Relaxed structures: BiOCl on WTeSe

In the stack, the two sheets are strained by up to about 3% to share a cell.

The stack (Bi22Cl22O22Se16Te16W16), relaxed in r2SCAN+rVV10:
114
Lattice="12.2525 0 0 3.7235 13.2678 0 0 0 26.1706" pbc="T T F"
Te 10.364 0.554 7.003
Te 1.407 1.384 7.002
Te 4.703 2.212 7.001
Te 7.999 3.041 7
Te 11.296 3.87 7
Te 2.339 4.7 6.999
Te 5.636 5.53 6.999
Te 8.931 6.361 6.999
Te 12.227 7.191 7
Te 3.27 8.02 7.002
Te 6.566 8.849 7.005
Te 9.862 9.677 7.006
Te 13.158 10.505 7.008
Te 4.201 11.334 7.007
Te 7.497 12.162 7.006
Te 10.792 12.992 7.005
W 3.296 0.826 8.857
W 6.592 1.657 8.857
W 9.888 2.487 8.856
W 0.932 3.316 8.856
W 4.23 4.144 8.853
W 7.527 4.969 8.851
W 10.823 5.798 8.85
W 1.866 6.627 8.852
W 5.161 7.459 8.855
W 8.456 8.288 8.859
W 11.752 9.118 8.863
W 2.795 9.947 8.864
W 6.092 10.777 8.865
W 9.387 11.606 8.863
W 12.682 12.435 8.861
W 3.724 13.264 8.859
Se 10.362 0.564 10.466
Se 1.402 1.39 10.464
Se 4.696 2.216 10.467
Se 7.994 3.043 10.471
Se 11.295 3.873 10.472
Se 2.344 4.701 10.469
Se 5.643 5.53 10.463
Se 8.937 6.354 10.459
Se 12.229 7.181 10.46
Se 3.268 8.01 10.467
Se 6.563 8.842 10.475
Se 9.86 9.673 10.479
Se 13.157 10.505 10.481
Se 4.202 11.336 10.48
Se 7.498 12.17 10.476
Se 10.792 13.001 10.471
Cl 9.515 3.184 13.849
Cl 13.185 4.39 13.85
Cl 7.086 10.422 13.848
Cl 2.16 0.767 13.861
Cl 5.84 1.978 13.855
Cl 4.605 5.599 13.858
Cl 8.288 6.809 13.865
Cl 11.974 8.021 13.862
Cl 3.406 9.226 13.854
Cl 10.766 11.622 13.853
Cl 14.449 12.824 13.857
Bi 8.275 0.773 15.234
Bi 11.956 1.98 15.235
Bi 3.384 3.186 15.235
Bi 7.064 4.391 15.236
Bi 10.745 5.597 15.236
Bi 2.174 6.804 15.236
Bi 5.854 8.012 15.234
Bi 9.534 9.218 15.233
Bi 13.213 10.423 15.231
Bi 4.639 11.627 15.232
Bi 8.318 12.834 15.233
O 0.309 0.171 16.517
O 6.436 0.171 16.5
O 3.99 1.377 16.517
O 10.116 1.376 16.499
O 1.543 2.583 16.5
O 7.67 2.582 16.517
O 5.224 3.789 16.499
O 11.35 3.789 16.516
O 2.777 4.994 16.517
O 8.904 4.994 16.501
O 6.457 6.2 16.516
O 12.584 6.2 16.499
O 4.011 7.407 16.501
O 10.138 7.406 16.518
O 7.691 8.613 16.501
O 13.819 8.613 16.517
O 5.246 9.819 16.517
O 11.371 9.819 16.502
O 8.925 11.026 16.516
O 15.052 11.026 16.501
O 6.48 12.231 16.501
O 12.605 12.231 16.516
Bi 2.15 0.772 17.777
Bi 5.83 1.978 17.778
Bi 9.511 3.185 17.779
Bi 13.191 4.392 17.779
Bi 4.618 5.599 17.779
Bi 8.298 6.805 17.778
Bi 11.978 8.011 17.778
Bi 3.405 9.217 17.778
Bi 7.086 10.423 17.778
Bi 10.767 11.628 17.778
Bi 14.447 12.834 17.777
Cl 8.275 0.774 19.174
Cl 11.955 1.979 19.174
Cl 3.382 3.186 19.174
Cl 7.064 4.392 19.174
Cl 10.744 5.598 19.174
Cl 2.173 6.803 19.174
Cl 5.851 8.01 19.174
Cl 9.533 9.214 19.174
Cl 13.21 10.421 19.174
Cl 4.639 11.628 19.174
Cl 8.318 12.834 19.173
